Relaxed structures from a DFT study of one Ar atom in amorphous HfSiO4

They can include metastable forms, forms that only their symmetry keeps from distorting, and reference structures, such as a clean host or a free molecule. Many lattices were held, and may come from another functional. Learned potentials proposed many of the starting structures, and made any amorphous part.

A cell of the film with one added Ar (1 Ar, 18 Hf, 72 O and 18 Si atoms), relaxed in r2SCAN+rVV10:
109
Lattice="11.572 0.3556 0.354 0.3579 11.0321 -0.2844 0.3497 -0.2862 11.2527" pbc="T T T"
Hf 0.662 9.717 -0.129
O 1.267 0.488 0.096
O 10.787 6.27 0.195
Si 7.289 7.122 0.188
Hf 3.469 0.74 0.318
O 8.239 11.198 0.265
O 5.366 1.266 0.36
O 10.289 9.403 0.397
O 6.001 8.022 0.559
O 4.115 9.942 0.629
Si 6.936 1.497 0.705
O 11.487 3.953 0.866
O 2.714 4.352 1.024
Si 9.473 10.65 1.135
O 10.448 0.619 1.513
Si 11.115 5.425 1.554
O 8.012 6.915 1.632
O 1.374 9.306 1.69
Hf 0.321 1.633 1.757
O 2.453 1.764 1.831
O 0.79 5.789 1.972
O 7.072 1.974 2.255
O 7.361 4.528 2.291
Si 2.256 5.202 2.295
O 9.879 5.369 2.55
O 8.899 10.23 2.568
Si 8.316 5.75 2.692
O 4.985 3.504 2.793
O 3.35 6.236 2.909
Si 6.581 3.324 3.023
Ar 6.051 8.715 3.246
Si 0.931 9.813 3.153
Hf 3.493 2.417 3.359
O 11.335 3.285 3.43
O 0.611 0.429 3.461
O 4.374 0.665 3.614
O 2.148 4.155 3.552
O 11.054 9.542 3.804
Si 9.539 10.052 4.053
O 8.14 6.042 4.275
Si 3.327 6.251 4.546
O 1.776 9.583 4.536
O 6.87 3.33 4.605
Hf 0.487 3.531 4.791
O 8.808 8.824 4.807
O 2.246 2.213 5.002
O 1.824 6.702 5
O 9.142 0.404 5.141
O 4.159 7.566 5.113
Si 4.611 0.406 5.19
O 6.33 10.666 5.323
O 4.096 5.13 5.489
O 3.682 10.723 5.556
O 4.762 2.006 5.749
O 10.846 5.4 5.762
Hf 1.316 0.493 5.884
Hf 8.748 5.443 6.008
O 11.379 2.33 6.171
Hf 2.655 8.622 6.151
O 6.816 7.85 6.32
Si 8.333 8.416 6.297
O 8.795 3.472 6.424
O 1.564 4.38 6.514
Hf 6.561 3.125 6.554
Hf 0.552 6.217 6.598
Hf 9.545 1.533 6.749
Hf 3.237 3.218 6.664
Hf 5.268 6.738 6.684
O 0.617 8.284 6.673
Si 7.08 10.881 6.747
O 7.369 1.319 6.94
O 6.797 5.263 6.926
O 9.261 7.208 6.883
O 11.339 11.118 6.931
O 8.266 9.839 7.096
O 1.948 10.211 7.29
O 2.314 1.64 7.449
O 4.36 8.707 7.439
O 2.485 6.882 7.469
O 4.87 3.623 7.706
O 5.958 10.858 7.9
Si 11.743 9.944 8.039
Si 4.954 9.765 8.526
O 4.792 6.253 8.569
O 9.318 1.614 8.733
O 7.3 3.308 8.672
O 10.543 9.042 8.741
O 11.455 6.113 8.831
Hf 1.681 0.74 9.196
O 0.448 2.239 9.199
Hf 6.035 4.776 9.229
O 3.844 10.663 9.329
Hf 2.804 6.561 9.399
O 12.172 10.652 9.547
Si 8.58 2.767 9.562
O 5.698 8.899 9.659
O 9.593 4.014 9.821
O 2.234 4.63 9.824
O 1.244 7.734 10.038
Hf 11.485 4.365 10.059
Hf 10.6 7.646 10.091
O 3.017 2.104 10.365
O 8.706 7.519 10.443
O 4.767 4.038 10.457
O 7.126 5.535 10.645
Si 3.254 3.658 10.722
O 3.871 7.348 10.835
O 7.945 2.309 10.978
Si 5.087 8.389 11.097

A cell of the film with one added Ar (1 Ar, 18 Hf, 72 O and 18 Si atoms), relaxed in r2SCAN+rVV10:
109
Lattice="11.572 0.3556 0.354 0.3579 11.0321 -0.2844 0.3497 -0.2862 11.2527" pbc="T T T"
Hf 0.661 9.702 -0.147
Hf 3.551 0.7 0.198
O 5.425 1.262 0.172
O 10.723 6.229 0.211
Si 7.278 7.13 0.252
O 8.26 11.234 0.272
O 10.282 9.379 0.402
O 6.012 8.063 0.649
O 4.137 9.94 0.617
Si 6.937 1.518 0.687
O 11.422 3.908 0.879
Si 9.5 10.659 1.112
O 2.67 4.222 1.201
O 10.504 0.585 1.422
Hf 0.438 1.61 1.647
Si 11.094 5.395 1.559
O 2.534 1.587 1.711
O 8.005 6.864 1.689
O 1.403 9.312 1.659
O 0.774 5.804 1.928
O 6.867 1.969 2.244
Si 2.266 5.346 2.307
O 7.323 4.479 2.352
O 9.884 5.295 2.596
O 8.928 10.307 2.566
Si 8.305 5.686 2.735
O 4.865 3.621 2.816
O 3.33 6.448 2.838
O 0.685 3.044 2.971
Si 6.436 3.32 3.056
Si 0.93 9.823 3.11
Hf 3.265 2.588 3.215
O 0.566 0.442 3.385
Ar 9.469 2.519 3.395
O 4.351 0.982 3.653
O 11.068 9.505 3.747
O 2.353 4.584 3.815
Si 9.559 10.008 4.034
O 8.149 5.956 4.322
Si 3.253 6.11 4.509
O 1.763 9.615 4.499
O 6.743 3.271 4.64
O 8.807 8.749 4.711
Hf 0.565 3.586 4.88
O 2.31 2.291 5.019
O 1.81 6.736 5.057
O 4.132 7.469 5.08
O 9.167 0.297 5.221
Si 4.604 0.508 5.171
O 6.312 10.673 5.209
O 3.676 10.759 5.467
O 4.117 5.112 5.58
O 10.825 5.38 5.773
Hf 1.346 0.501 5.864
O 4.8 1.959 5.992
O 11.353 2.335 6.063
Hf 8.719 5.427 6.081
Hf 2.646 8.57 6.073
O 6.868 7.741 6.239
Si 8.356 8.371 6.218
O 8.764 3.446 6.445
Hf 6.532 3.093 6.618
O 1.551 4.398 6.551
Hf 0.48 6.279 6.62
Hf 5.257 6.712 6.65
O 0.563 8.325 6.572
Si 7.07 10.843 6.645
Hf 3.265 3.24 6.707
Hf 9.537 1.514 6.772
O 7.378 1.281 6.927
O 9.333 7.222 6.856
O 6.791 5.226 6.998
O 8.254 9.796 6.996
O 11.38 11.18 6.972
O 1.976 10.177 7.244
O 2.273 1.646 7.428
O 4.382 8.657 7.365
O 2.377 6.931 7.533
O 4.842 3.628 7.817
O 5.976 10.771 7.823
Si 11.764 9.934 8.011
O 4.745 6.24 8.549
Si 4.966 9.702 8.47
O 7.237 3.269 8.748
O 10.583 9.007 8.736
O 9.293 1.612 8.751
O 11.424 6.095 8.844
Hf 1.68 0.719 9.158
O 0.441 2.22 9.222
O 3.859 10.638 9.245
Hf 5.986 4.784 9.274
Hf 2.792 6.54 9.431
O 12.202 10.617 9.517
Si 8.567 2.772 9.582
O 5.677 8.85 9.645
O 9.572 4.039 9.758
O 2.163 4.646 9.978
Hf 11.461 4.351 10.059
Hf 10.588 7.629 10.111
O 1.218 7.683 10.085
O 3.029 2.128 10.362
O 8.697 7.526 10.506
O 4.69 4.175 10.57
O 7.087 5.573 10.675
Si 3.214 3.662 10.824
O 3.88 7.329 10.857
O 8.032 2.36 11.055
Si 5.098 8.369 11.116
O 1.638 0.183 11.279

A cell of the film with one added Ar (1 Ar, 18 Hf, 72 O and 18 Si atoms), relaxed in r2SCAN+rVV10:
109
Lattice="11.572 0.3556 0.354 0.3579 11.0321 -0.2844 0.3497 -0.2862 11.2527" pbc="T T T"
Hf 0.692 9.715 -0.126
O 1.294 0.478 0.062
Hf 3.508 0.733 0.24
O 10.871 6.189 0.181
Si 7.27 7.208 0.23
O 8.306 11.266 0.227
O 5.408 1.223 0.328
O 10.31 9.442 0.393
O 4.015 9.926 0.602
Si 6.958 1.525 0.698
O 6.031 8.161 0.683
O 11.566 3.828 0.762
O 2.75 4.361 0.954
Si 9.519 10.712 1.118
O 10.503 0.66 1.508
Si 11.103 5.243 1.503
O 7.996 6.882 1.641
Hf 0.386 1.674 1.678
O 2.532 1.792 1.714
O 1.271 9.29 1.741
O 0.75 5.529 2.017
O 7.063 1.976 2.258
O 7.13 4.566 2.288
O 9.725 5.008 2.269
Si 2.277 5.091 2.284
Si 8.273 5.634 2.605
O 8.932 10.346 2.561
O 4.912 3.391 2.862
O 3.315 6.192 2.881
Si 6.514 3.291 3.048
Ar 10.49 7.699 2.954
Si 0.985 9.958 3.173
O 0.878 0.542 3.395
Hf 3.458 2.252 3.371
O 11.38 3.297 3.385
O 2.214 4.052 3.542
O 4.38 0.53 3.66
O 11.064 10.062 4.019
Si 9.477 10.3 4.091
O 8.274 5.961 4.193
Si 3.349 6.273 4.513
O 1.834 9.624 4.527
O 6.879 3.318 4.612
Hf 0.516 3.514 4.768
O 8.822 9.001 4.8
O 2.266 2.196 5.049
O 1.852 6.72 4.99
O 4.193 7.602 5.04
Si 4.641 0.355 5.244
O 8.91 0.631 5.173
O 6.371 10.629 5.368
O 4.129 5.178 5.478
O 3.713 10.696 5.639
O 10.875 5.381 5.736
O 4.782 1.969 5.761
Hf 1.34 0.503 5.923
Hf 8.772 5.461 5.979
O 11.388 2.316 6.148
Hf 2.678 8.629 6.129
O 6.893 7.824 6.231
Si 8.384 8.461 6.254
O 8.814 3.499 6.445
O 1.589 4.391 6.495
Hf 6.582 3.129 6.562
Hf 0.549 6.241 6.573
Hf 5.309 6.753 6.618
O 0.609 8.307 6.606
Hf 3.257 3.22 6.659
Hf 9.55 1.583 6.811
O 9.351 7.252 6.776
Si 7.106 10.882 6.802
O 6.821 5.279 6.893
O 11.311 11.126 6.951
O 7.346 1.341 7.07
O 8.285 9.829 7.146
O 1.935 10.197 7.296
O 4.409 8.676 7.407
O 2.351 1.634 7.459
O 2.452 6.929 7.477
O 4.899 3.633 7.684
O 5.979 10.822 7.945
Si 11.744 9.927 8.028
O 4.78 6.253 8.495
Si 4.966 9.719 8.526
O 7.343 3.395 8.685
O 10.587 8.978 8.748
O 9.32 1.658 8.793
O 11.464 6.117 8.807
O 0.428 2.213 9.087
Hf 1.673 0.722 9.184
Hf 6.039 4.823 9.211
O 3.833 10.619 9.288
Hf 2.835 6.554 9.385
O 12.164 10.632 9.548
Si 8.589 2.829 9.598
O 2.282 4.607 9.75
O 5.683 8.86 9.685
O 9.62 4.062 9.855
Hf 11.535 4.351 9.978
Hf 10.635 7.622 10.132
O 1.279 7.715 10.082
O 3.028 2.087 10.3
O 4.814 3.98 10.412
O 8.738 7.558 10.506
O 7.03 5.689 10.633
Si 3.291 3.636 10.667
O 3.941 7.257 10.853
O 7.926 2.392 11.008
Si 5.081 8.378 11.141

A cell of the film with one added Ar (1 Ar, 18 Hf, 72 O and 18 Si atoms), relaxed in r2SCAN+rVV10:
109
Lattice="11.572 0.3556 0.354 0.3579 11.0321 -0.2844 0.3497 -0.2862 11.2527" pbc="T T T"
Hf 0.575 9.887 -0.247
Si 7.275 7.221 0.228
O 8.124 11.155 0.228
Hf 3.39 0.74 0.295
O 10.9 6.256 0.282
O 5.284 1.247 0.381
O 10.286 9.475 0.416
O 3.967 9.903 0.545
O 6.053 8.212 0.64
Si 6.863 1.479 0.682
O 11.474 3.86 0.829
O 2.686 4.27 1.015
Si 9.389 10.708 1.114
O 10.252 0.788 1.445
Si 11.102 5.277 1.602
O 7.963 6.931 1.672
Ar 1.979 7.852 1.662
O 1.188 10.295 1.696
Hf 0.287 1.504 1.843
O 2.414 1.64 1.897
O 7.056 1.969 2.224
O 0.737 5.507 2.173
O 7.204 4.561 2.28
Si 2.267 5.004 2.361
O 9.766 5.228 2.458
O 8.838 10.254 2.55
Si 8.248 5.713 2.672
O 4.921 3.382 2.795
O 3.41 6.015 2.947
Si 6.523 3.296 3.004
Si 0.811 10.057 3.26
Hf 3.502 2.242 3.426
O 11.342 3.302 3.409
O 4.331 0.455 3.633
O 2.209 3.98 3.615
O 11.028 9.569 3.716
O 0.38 0.616 3.899
Si 9.497 10.065 4.023
O 8.146 6.01 4.262
O 1.79 9.603 4.469
O 6.84 3.307 4.58
Si 3.364 6.202 4.561
Hf 0.476 3.483 4.803
O 8.812 8.819 4.783
O 1.863 6.678 4.989
O 9.121 0.401 5.137
O 2.226 2.145 5.053
O 4.193 7.555 5.051
Si 4.593 0.297 5.217
O 6.337 10.584 5.319
O 4.139 5.125 5.54
O 3.669 10.646 5.633
O 4.731 1.945 5.672
O 10.858 5.382 5.763
Hf 1.271 0.509 5.934
Hf 8.764 5.441 5.996
Hf 2.659 8.617 6.092
O 6.85 7.855 6.31
Si 8.364 8.418 6.284
O 11.367 2.41 6.356
O 8.775 3.462 6.389
Hf 6.572 3.124 6.533
O 1.597 4.387 6.497
O 0.584 8.285 6.548
Hf 3.254 3.207 6.647
Hf 0.553 6.215 6.598
Hf 5.299 6.743 6.645
Si 7.082 10.858 6.742
Hf 9.534 1.536 6.759
O 7.347 1.308 6.937
O 6.808 5.265 6.898
O 9.296 7.21 6.86
O 11.303 11.095 6.912
O 8.29 9.838 7.095
O 1.897 10.151 7.309
O 4.361 8.672 7.426
O 2.374 1.621 7.451
O 2.43 6.933 7.471
O 4.9 3.556 7.697
O 5.939 10.852 7.874
Si 11.757 9.914 7.992
O 4.745 6.186 8.48
Si 4.93 9.761 8.501
O 9.304 1.629 8.738
O 7.334 3.367 8.66
O 10.647 8.957 8.766
O 11.491 6.117 8.87
O 0.454 2.3 9.056
Hf 1.664 0.792 9.163
Hf 6.03 4.793 9.223
O 3.795 10.637 9.295
Hf 2.818 6.577 9.377
O 12.087 10.739 9.51
Si 8.57 2.777 9.577
O 5.723 8.935 9.638
O 2.271 4.65 9.824
O 9.585 4.008 9.906
Hf 11.491 4.353 10.084
O 1.311 7.833 10.091
Hf 10.669 7.613 10.173
O 3.055 2.112 10.307
O 4.802 4.034 10.478
O 8.773 7.541 10.517
O 7.031 5.707 10.62
Si 3.281 3.656 10.705
O 4.034 7.251 10.748
O 7.857 2.288 10.944
Si 5.117 8.411 11.069
O 1.526 0.378 11.233

A cell of the film (18 Hf, 72 O and 18 Si atoms), relaxed in r2SCAN+rVV10:
108
Lattice="11.572 0.3556 0.354 0.3579 11.0321 -0.2844 0.3497 -0.2862 11.2527" pbc="T T T"
Hf 0.674 9.719 -0.132
O 1.259 0.501 0.087
O 10.793 6.275 0.194
O 8.248 11.199 0.247
Hf 3.461 0.75 0.307
Si 7.258 7.195 0.254
O 5.366 1.244 0.361
O 10.304 9.409 0.394
O 4.034 9.946 0.626
Si 6.935 1.489 0.7
O 6.005 8.135 0.682
O 11.484 3.956 0.861
O 2.721 4.353 1.014
Si 9.477 10.654 1.124
O 10.446 0.628 1.509
Si 11.116 5.427 1.554
O 7.978 6.936 1.689
O 1.36 9.304 1.693
Hf 0.317 1.637 1.755
O 2.449 1.766 1.826
O 0.793 5.78 1.974
O 7.075 1.965 2.251
O 7.366 4.519 2.296
Si 2.262 5.194 2.291
O 9.874 5.38 2.543
O 8.895 10.229 2.552
Si 8.311 5.746 2.708
O 4.987 3.489 2.788
O 3.356 6.234 2.895
Si 6.584 3.313 3.022
Si 0.918 9.813 3.155
Hf 3.495 2.402 3.355
O 11.333 3.293 3.427
O 0.599 0.43 3.457
O 2.156 4.144 3.545
O 4.365 0.642 3.606
O 11.044 9.538 3.809
Si 9.524 10.043 4.04
O 8.144 6.017 4.295
Si 3.353 6.278 4.529
O 1.769 9.588 4.535
O 6.866 3.316 4.606
Hf 0.494 3.523 4.789
O 8.78 8.809 4.771
O 2.247 2.202 4.997
O 1.851 6.719 5
O 9.128 0.393 5.135
O 4.192 7.597 5.078
Si 4.611 0.383 5.18
O 6.327 10.622 5.294
O 4.12 5.157 5.475
O 3.682 10.708 5.558
O 4.765 1.983 5.747
O 10.862 5.394 5.77
Hf 1.312 0.487 5.882
Hf 8.764 5.433 6.024
Hf 2.67 8.625 6.144
O 11.375 2.323 6.167
O 6.812 7.851 6.315
Si 8.331 8.408 6.271
O 8.795 3.458 6.428
O 1.586 4.377 6.504
Hf 6.565 3.122 6.557
Hf 0.578 6.213 6.603
Hf 9.539 1.517 6.745
Hf 3.247 3.205 6.659
Hf 5.272 6.73 6.671
O 0.627 8.279 6.674
Si 7.078 10.858 6.722
O 7.354 1.306 6.931
O 6.809 5.264 6.931
O 9.263 7.212 6.87
O 11.336 11.11 6.929
O 8.281 9.834 7.066
O 1.947 10.209 7.286
O 2.32 1.637 7.445
O 2.498 6.878 7.469
O 4.361 8.693 7.452
O 4.876 3.63 7.695
O 5.972 10.821 7.889
Si 11.746 9.935 8.037
Si 4.959 9.749 8.538
O 4.798 6.251 8.56
O 9.311 1.613 8.73
O 7.303 3.322 8.678
O 10.548 9.033 8.743
O 11.448 6.112 8.827
Hf 1.678 0.74 9.19
O 0.448 2.245 9.183
Hf 6.048 4.798 9.241
O 3.848 10.67 9.318
Hf 2.827 6.565 9.405
O 12.172 10.65 9.543
Si 8.579 2.765 9.563
O 5.684 8.895 9.696
O 9.587 4.015 9.832
O 2.241 4.638 9.819
O 1.263 7.736 10.039
Hf 11.483 4.367 10.057
Hf 10.593 7.647 10.102
O 3.012 2.108 10.356
O 4.777 4.024 10.442
O 8.703 7.557 10.509
Si 3.259 3.661 10.713
O 7.051 5.642 10.677
O 3.91 7.304 10.864
O 7.931 2.311 10.975
Si 5.075 8.399 11.145

A cell of the film with one added Ar (1 Ar, 18 Hf, 72 O and 18 Si atoms), relaxed in r2SCAN+rVV10:
109
Lattice="11.2157 -0.1662 -0.1465 -0.1664 11.2739 -0.4924 -0.1392 -0.4889 11.7162" pbc="T T T"
O 2.544 9.434 -0.389
O -0.004 6.443 -0.142
O 6.976 9.038 -0.129
Si 8.044 10.329 -0.137
Si 9.175 3.074 -0.009
O 8.481 6.778 -0.031
Si 2.195 2.166 0.33
O 1.066 3.297 0.34
O 7.631 3.487 0.341
O 5.725 5.081 0.3
Hf 6.078 7.216 0.325
O 9.552 10.221 0.398
Hf 0.142 4.852 1.017
O 7.5 0.289 1.074
O 4.584 8.072 1.12
O 0.915 8.412 1.089
O 9.879 2.962 1.468
Si 8.688 6.784 1.576
Hf 2.902 9.073 1.55
Hf 10.74 9.446 1.73
O 3.775 10.93 1.833
Hf 5.739 0.657 1.851
O 2.533 1.856 1.906
O 5.706 2.56 1.962
O 7.152 6.416 2.039
O 9.734 5.619 2.133
O 1.574 5.703 2.057
O 9.303 8.111 2.2
O 1.34 10.681 2.196
Hf 6.294 4.375 2.317
Si 2.66 0.575 2.842
O 2.651 7.977 3.178
Si 1.824 6.627 3.349
O 4.796 4.782 3.43
Hf 9.826 2.533 3.501
O 7.711 4.017 3.748
Si 10.299 5.714 3.744
O 10.454 9.914 3.662
O 6.091 0.251 3.772
O 0.284 7.042 3.846
O 0.016 1.483 3.867
O 10.853 4.238 3.882
O 8.466 1.24 4.039
O 2.695 0.84 4.408
O 2.511 5.721 4.493
O 9.328 6.458 4.746
Si 7.103 0.896 4.834
Si 4.047 5.316 4.751
Hf 0.933 0.127 5.036
Hf 10.183 8.339 4.968
O 4.911 6.621 5.174
O 8.337 8.926 5.17
O 1.091 9.47 5.3
O 6.58 2.336 5.444
Si 7.477 3.679 5.351
O 5.703 9.08 5.703
O 9.039 3.356 5.833
O 3.984 4.22 5.936
Si 7.201 9.663 6.005
O 7.352 -0.041 6.14
O 6.889 4.797 6.335
Si 4.931 7.791 6.255
Ar 4.35 0.313 6.614
O 0.689 6.822 6.646
O 0.899 1.025 6.745
O 3.447 7.996 6.874
Hf 1.486 8.678 7.041
O 10.477 8.694 6.953
O 0.041 4.208 7.212
Si 9.707 3.602 7.327
Si 3.586 4.232 7.498
O 5.773 7.292 7.597
O 7.506 9.387 7.603
Si 0.772 5.593 7.674
O 2.426 5.395 7.84
O 3.052 2.84 7.988
O 8.976 4.841 8.122
O 1.779 10.447 8.069
O 9.467 2.232 8.154
Hf 6.842 5.536 8.169
O 4.769 4.987 8.343
Hf 1.919 1.257 8.382
Hf 9.438 9.125 8.592
O 10.176 -0.294 8.95
Hf 3.742 6.885 9.018
O 8.058 7.115 8.967
O 1.994 8.137 9.007
O 0.2 5.94 9.147
Si 10.166 1.276 9.288
Hf 6.478 8.538 9.309
O 4.524 8.965 9.317
O 3.781 0.672 9.39
O 0.477 1.966 9.492
O 7.165 4.463 9.839
Hf 2.867 10.142 9.793
O 10.398 7.924 9.91
O 7.938 9.891 9.943
Hf 9.533 5.82 9.993
O 5.625 6.74 10.043
O 5.694 2.357 10.296
O 2.799 6.285 10.582
Si 4.451 1.399 10.672
O 9.289 1.376 10.688
Hf 1.091 7.358 10.752
Si 6.408 3.628 10.969
O 9.686 3.903 11.024
O 1.843 0.277 11.257
O 3.382 2.38 11.392
O 4.736 0.074 11.597

A cell of the film with one added Ar (1 Ar, 18 Hf, 72 O and 18 Si atoms), relaxed in r2SCAN+rVV10:
109
Lattice="11.2157 -0.1662 -0.1465 -0.1664 11.2739 -0.4924 -0.1392 -0.4889 11.7162" pbc="T T T"
O 2.585 9.412 -0.395
Si 8.046 10.362 -0.159
O 0.002 6.436 -0.142
O 6.977 9.076 -0.133
Si 9.144 3.077 -0.008
O 8.494 6.806 -0.02
O 7.596 3.491 0.322
O 5.729 5.146 0.337
Hf 6.094 7.26 0.347
Si 2.124 2.116 0.387
O 0.964 3.215 0.422
O 9.537 10.248 0.42
O 7.486 0.343 1
Hf 0.121 4.846 1.029
O 4.6 8.102 1.147
O 0.901 8.45 1.074
O 9.818 2.96 1.479
Si 8.704 6.799 1.587
Hf 2.904 9.087 1.552
Hf 10.742 9.479 1.744
Hf 5.732 0.687 1.809
O 3.788 10.937 1.83
O 2.524 1.84 1.959
O 5.687 2.588 1.957
O 1.575 5.698 2.041
O 9.737 5.617 2.133
O 7.172 6.443 2.059
O 9.336 8.114 2.221
Hf 6.309 4.392 2.326
O 1.366 10.671 2.255
Si 2.694 0.567 2.902
O 2.65 7.968 3.161
Si 1.829 6.619 3.335
O 4.809 4.805 3.428
Hf 9.856 2.506 3.491
O 6.097 0.242 3.713
Si 10.317 5.687 3.74
O 10.449 9.907 3.691
O 7.712 4.003 3.757
O 10.891 4.216 3.842
O 0.29 7.027 3.842
O 0.049 1.451 3.851
O 8.475 1.226 3.97
O 2.753 0.791 4.479
O 2.519 5.722 4.484
Si 4.059 5.34 4.745
Si 7.124 0.857 4.772
O 9.352 6.4 4.764
Hf 10.179 8.302 4.956
Hf 0.95 0.101 5.052
O 8.298 8.788 5.136
O 4.917 6.651 5.162
O 1.123 9.451 5.287
O 6.614 2.277 5.439
Si 7.487 3.638 5.351
O 5.66 9.122 5.74
O 9.056 3.33 5.829
O 4.006 4.249 5.931
O 7.433 -0.13 6.014
Si 7.21 9.601 5.964
O 6.887 4.745 6.343
Si 4.92 7.8 6.266
O 0.868 1.023 6.747
O 0.686 6.827 6.651
O 3.439 7.971 6.895
O 10.477 8.712 6.926
Hf 1.484 8.683 7.042
O 0.051 4.213 7.2
Si 9.721 3.599 7.321
Si 3.593 4.239 7.488
O 5.78 7.287 7.592
O 7.545 9.343 7.564
Si 0.776 5.596 7.675
O 2.426 5.39 7.844
O 3.062 2.827 7.929
O 8.977 4.828 8.12
O 1.8 10.461 8.05
O 9.513 2.233 8.158
Hf 6.845 5.527 8.158
O 4.769 4.991 8.348
Hf 1.906 1.274 8.369
Ar 6.794 0.881 8.543
Hf 9.451 9.128 8.579
O 10.2 -0.291 8.965
Hf 3.741 6.892 9.028
O 8.056 7.101 8.97
O 1.99 8.153 9.013
O 0.196 5.937 9.146
Si 10.186 1.279 9.307
Hf 6.486 8.536 9.295
O 4.535 8.988 9.301
O 3.741 0.712 9.379
O 0.498 1.967 9.53
O 7.157 4.482 9.848
Hf 2.869 10.152 9.797
O 10.399 7.923 9.901
O 7.959 9.883 9.92
Hf 9.531 5.82 9.996
O 5.617 6.765 10.062
O 5.536 2.497 10.353
O 2.787 6.277 10.575
O 9.285 1.382 10.69
Si 4.359 1.458 10.683
Hf 1.089 7.362 10.755
Si 6.372 3.69 10.99
O 9.668 3.908 11.037
O 1.811 0.22 11.315
O 3.254 2.385 11.41
O 4.689 0.122 11.578

A cell of the film with one added Ar (1 Ar, 18 Hf, 72 O and 18 Si atoms), relaxed in r2SCAN+rVV10:
109
Lattice="11.2157 -0.1662 -0.1465 -0.1664 11.2739 -0.4924 -0.1392 -0.4889 11.7162" pbc="T T T"
O 2.58 9.413 -0.387
Si 8.065 10.367 -0.15
O -0.028 6.446 -0.106
O 6.985 9.087 -0.129
Si 9.224 2.994 -0.005
O 8.516 6.836 0.029
O 7.651 3.273 0.222
Si 2.177 2.119 0.283
O 6.003 5.111 0.299
Hf 6.158 7.247 0.335
O 1.059 3.264 0.411
O 9.572 10.219 0.375
Hf 0.075 4.835 1.036
O 7.543 0.326 1.083
Ar 3.509 4.976 1.146
O 4.617 8.029 1.14
O 0.927 8.435 1.08
O 9.863 2.977 1.513
Hf 2.952 9.056 1.539
Si 8.722 6.84 1.644
Hf 10.788 9.504 1.709
Hf 5.77 0.728 1.822
O 2.654 1.826 1.839
O 3.848 10.904 1.803
O 5.745 2.638 1.956
O 7.182 6.505 2.108
O 9.724 5.643 2.199
O 1.283 5.752 2.234
O 1.394 10.711 2.188
O 9.375 8.155 2.275
Hf 6.373 4.427 2.363
Si 2.752 0.57 2.823
O 2.591 8 3.179
Si 1.751 6.678 3.454
Hf 9.834 2.554 3.563
O 4.97 4.793 3.587
O 10.469 10.023 3.621
O 6.103 0.336 3.751
O 7.798 4.034 3.769
Si 10.251 5.755 3.829
O 0.079 1.55 3.885
O 10.766 4.276 4.046
O 0.244 7.088 4.034
O 8.487 1.26 4.137
O 2.802 0.825 4.395
O 2.571 5.737 4.472
O 9.22 6.557 4.732
Si 4.106 5.383 4.801
Si 7.066 0.97 4.862
Hf 10.055 8.453 4.888
Hf 1.004 0.156 5.005
O 8.225 9.087 5.124
O 4.915 6.733 5.175
O 1.049 9.497 5.307
O 6.539 2.426 5.423
Si 7.491 3.729 5.373
O 5.587 9.21 5.799
O 9.015 3.343 5.915
O 4.016 4.304 5.99
Si 7.108 9.771 6.037
O 7.217 0.074 6.213
O 6.91 4.874 6.33
Si 4.892 7.858 6.301
O 0.973 1.063 6.709
O 0.724 6.757 6.735
O 3.401 7.968 6.922
O 10.403 8.646 6.893
Hf 1.413 8.644 7.027
O 0.064 4.153 7.28
Si 9.715 3.595 7.384
Si 3.636 4.224 7.547
O 5.764 7.326 7.612
O 7.482 9.42 7.605
Si 0.796 5.532 7.754
O 2.444 5.33 7.938
O 3.175 2.784 7.967
O 1.759 10.433 8.028
O 9.009 4.876 8.128
O 9.483 2.24 8.243
Hf 6.859 5.574 8.174
Hf 1.98 1.242 8.35
O 4.807 5 8.391
Hf 9.426 9.111 8.567
O 10.209 -0.319 8.899
Hf 3.743 6.89 9.039
O 8.057 7.149 8.979
O 1.966 8.151 9.02
O 0.209 5.889 9.219
O 3.848 0.571 9.299
Si 10.241 1.238 9.295
Hf 6.47 8.569 9.318
O 4.513 8.958 9.333
O 0.549 1.935 9.479
O 7.256 4.467 9.814
Hf 2.832 10.105 9.756
O 10.399 7.915 9.882
O 7.951 9.92 9.931
Hf 9.523 5.814 10.021
O 5.644 6.756 10.062
O 5.637 2.439 10.211
Si 4.461 1.388 10.567
O 2.788 6.297 10.594
O 9.461 1.288 10.747
Hf 1.078 7.356 10.765
Si 6.504 3.592 10.922
O 9.671 3.87 11.044
O 1.809 0.209 11.247
O 3.283 2.311 11.186
O 4.787 0.143 11.574
